Relaxed surfaces of Cd3O2S (Cc)

Miller indices refer to the conventional cell with roughly a = 6.6 Å, b = 11.5 Å, c = 6.6 Å, beta = 108.8°. A slab's termination, or an adsorbate's site, needn't be the most stable one. Unless it was free, the lattice is the bulk crystal's, which may come from another functional.

A (010) slab (12 Cd, 8 O and 4 S atoms), relaxed in r2SCAN+rVV10:
24
Lattice="6.4124 0 0 -2.0699 6.1223 0 0 0 23.8932" pbc="T T F"
S -0.026 2.644 6.943
O 2.301 5.505 7.333
Cd 6.224 0.299 7.534
Cd 2.122 3.475 7.774
Cd 3.105 0.312 8.796
O -0.958 5.533 9.026
O 3.326 2.457 9.246
Cd -1.018 3.312 9.198
Cd 0.186 0.23 10.83
O 0.102 2.427 10.919
S 2.177 5.48 10.888
Cd 2.25 2.963 11.132
Cd -0.956 2.963 12.761
O 3.308 2.427 12.974
S -1.029 5.48 13.005
Cd 3.393 0.23 13.063
O 0.12 2.457 14.647
Cd 2.188 3.312 14.695
O 2.248 5.533 14.867
Cd -0.101 0.312 15.097
Cd -1.084 3.475 16.119
Cd 3.018 0.299 16.359
O -0.905 5.505 16.56
S 3.18 2.644 16.951

A (101) slab (36 Cd, 24 O and 12 S atoms), relaxed in r2SCAN+rVV10 with the first 24 atoms held:
72
Lattice="10.4609 0 0 0 11.337 0 0 0 24.1365" pbc="T T F"
Cd 7.811 0.912 10.943
Cd 2.581 4.757 10.943
O 3.773 6.59 11.126
S 8.96 6.696 11.103
S 3.73 10.309 11.103
O 9.004 10.416 11.126
O 9.018 2.735 11.15
O 3.787 2.934 11.15
Cd 2.311 8.226 11.182
Cd 7.542 8.779 11.182
Cd 2.504 1.184 11.317
Cd 7.735 4.484 11.317
Cd 5.181 6.58 12.819
Cd 10.411 10.425 12.819
O 1.143 0.921 13.003
S 6.329 1.028 12.98
S 1.099 4.641 12.98
O 6.373 4.747 13.003
O 6.387 8.403 13.026
O 1.157 8.602 13.026
Cd 10.142 2.558 13.059
Cd 4.911 3.111 13.059
Cd 10.334 6.853 13.194
Cd 5.104 10.153 13.194
S 3.813 6.792 7.013
S 9.043 10.214 7.013
O 9.021 6.579 7.392
O 3.79 10.427 7.392
Cd 2.848 0.928 7.58
O 3.768 2.776 7.622
O 8.998 2.892 7.622
Cd 8.078 4.74 7.58
Cd 8.125 1.019 7.694
Cd 2.895 4.65 7.694
Cd 7.814 8.231 7.807
Cd 2.583 8.775 7.807
Cd 0.014 6.55 8.998
Cd 5.244 10.455 8.998
O 6.491 0.904 9.17
O 1.26 4.765 9.17
S 1.026 0.922 9.285
S 6.256 4.746 9.285
Cd 4.951 6.905 9.287
O 1.116 8.411 9.326
O 6.347 8.595 9.326
Cd 10.182 10.101 9.287
Cd 5.062 2.552 9.366
Cd 10.292 3.116 9.366
Cd 2.501 0.921 14.777
Cd 7.732 4.748 14.777
O 3.678 2.801 14.856
O 8.908 2.867 14.856
O 8.93 6.594 14.882
Cd 7.648 8.363 14.851
Cd 2.418 8.642 14.851
O 3.699 10.411 14.882
S 3.822 6.565 14.966
S 9.053 10.441 14.966
Cd 7.609 1.143 15.184
Cd 2.379 4.525 15.184
Cd 5.128 2.789 16.434
Cd 10.359 2.879 16.434
Cd 0.082 6.629 16.394
Cd 5.312 10.376 16.394
O 1.107 8.427 16.581
O 6.337 8.579 16.581
O 6.092 0.941 16.687
O 0.862 4.728 16.687
Cd 5.642 6.635 16.691
Cd 0.411 10.37 16.691
S 1.486 1.149 17.155
S 6.717 4.52 17.155

A (33-1) slab (36 Cd, 24 O and 12 S atoms), relaxed in r2SCAN+rVV10 with the first 24 atoms held:
72
Lattice="6.5249 0 0 -0.1493 18.2257 0 0 0 24.2006" pbc="T T F"
Cd 6.223 3.086 10.933
Cd 1.842 5.903 11.022
S 1.93 8.405 11.146
O 4.196 2.286 11.196
O 6.281 5.296 11.157
S 4.225 11.443 11.229
Cd 0.104 12.203 11.207
O 1.937 17.475 11.219
Cd 4.408 8.944 11.259
O 6.379 14.41 11.255
Cd 4.107 0.093 11.364
Cd 1.865 15.281 11.397
Cd 5.057 15.263 12.804
Cd 0.675 18.08 12.894
S 0.913 2.356 13.018
O 5.115 17.473 13.028
Cd 3.39 2.896 13.131
S 3.208 5.395 13.1
Cd 5.612 6.154 13.078
O 5.362 8.362 13.127
O 0.92 11.427 13.091
O 3.029 14.464 13.067
Cd 2.941 12.27 13.235
Cd 0.848 9.233 13.268
S 4.031 2.425 7.087
S 6.283 5.462 7.131
O 6.197 14.308 7.549
O 1.797 17.59 7.508
Cd 3.906 0.058 7.617
O 2.054 8.313 7.574
O 4.224 11.167 7.557
Cd 1.27 15.603 7.583
Cd 6.322 3.075 7.709
Cd 1.953 6.236 7.829
Cd 5.974 12.256 7.806
Cd 3.931 9.129 7.912
Cd 0.705 9.17 9.036
Cd 2.888 11.942 9.073
S 2.853 14.44 9.213
O 1.019 2.363 9.322
O 0.807 11.352 9.265
Cd 1.217 0.168 9.4
Cd 3.129 3.065 9.387
O 3.13 5.264 9.361
Cd 5.202 6.052 9.363
O 5.274 8.245 9.369
Cd 5.281 14.916 9.43
S 5.27 17.452 9.377
Cd 4.083 9.091 14.804
O 4.144 11.303 14.837
Cd 4.513 0.106 14.921
Cd 6.241 11.975 14.884
S 6.272 14.474 14.865
O 4.375 2.301 14.996
O 6.413 5.452 15.007
O 1.97 8.39 14.982
Cd 2.158 15.042 15.032
S 1.995 17.548 15.015
Cd 6.336 3.273 15.139
Cd 1.943 6.193 15.181
Cd 2.891 3.116 16.348
Cd 4.946 6.17 16.427
Cd 3.124 12.23 16.499
Cd 0.766 9.19 16.564
Cd 0.636 0.431 16.69
O 3.136 5.175 16.663
O 3.288 14.312 16.707
Cd 4.898 15.608 16.663
O 0.958 2.475 16.802
O 5.206 17.644 16.815
S 5.004 8.487 17.12
S 0.871 11.549 17.143

A (001) slab (12 Cd, 8 O and 4 S atoms), relaxed in r2SCAN+rVV10 with the first 8 atoms held:
24
Lattice="6.4627 0 0 3.2314 5.6685 0 0 0 26.5675" pbc="T T F"
O 4.553 0.921 11.069
O 7.786 2.934 11.097
Cd 4.39 0.912 13.265
Cd 7.98 3.111 13.303
Cd 4.67 4.484 13.525
S 6.78 1.028 14.062
O 3.528 2.735 14.134
O 6.757 4.747 14.106
S 2.496 1.221 7.638
Cd 6.546 0.776 7.69
Cd 6.482 4.561 7.762
O 8.572 4.822 8.116
O 5.759 2.681 8.204
Cd 2.567 1.334 10.167
Cd 8.691 4.736 10.25
Cd 5.731 2.622 10.354
S 4.64 4.806 11.044
Cd 6.96 4.805 16.187
Cd 3.528 2.612 16.342
Cd 6.763 1.275 16.562
O 5.64 3.103 17.021
O 2.46 0.81 17.088
S 8.981 4.712 17.708
Cd 4.976 4.764 18.251

A (010) slab (18 Cd, 12 O and 6 S atoms), relaxed in r2SCAN+rVV10 with the first 16 atoms held:
36
Lattice="6.4124 0 0 -2.0699 6.1223 0 0 0 29.5617" pbc="T T F"
O 0.04 2.492 11.025
Cd 2.172 3.042 11.035
O 3.246 2.492 12.868
Cd 5.378 3.042 12.859
S -1.044 5.561 12.974
Cd 3.364 0.329 13.131
Cd 2.094 3.393 14.504
O 0.065 2.503 14.681
O 2.237 5.565 14.88
Cd -0.078 0.332 15.057
Cd -0.877 3.39 16.431
S 3.198 2.499 16.587
O -0.995 5.553 16.694
Cd 1.137 6.103 16.703
O 2.211 5.553 18.536
Cd 4.343 6.103 18.527
S -0.087 2.703 6.995
O 2.259 5.568 7.316
Cd 6.187 0.346 7.548
Cd 2.099 3.531 7.719
Cd 3.069 0.354 8.802
O -1.001 5.587 9.048
O 3.29 2.512 9.198
Cd -1.051 3.366 9.272
Cd 0.115 0.312 10.827
S 2.117 5.561 10.917
S -0.054 2.5 18.644
Cd 2.287 3.373 18.735
Cd 3.191 0.305 20.29
O -0.951 5.573 20.364
O 3.24 2.526 20.513
Cd 5.24 3.415 20.76
Cd -0.072 0.47 21.843
Cd 1.946 3.407 22.014
O 0.088 2.506 22.245
S 2.085 5.765 22.567
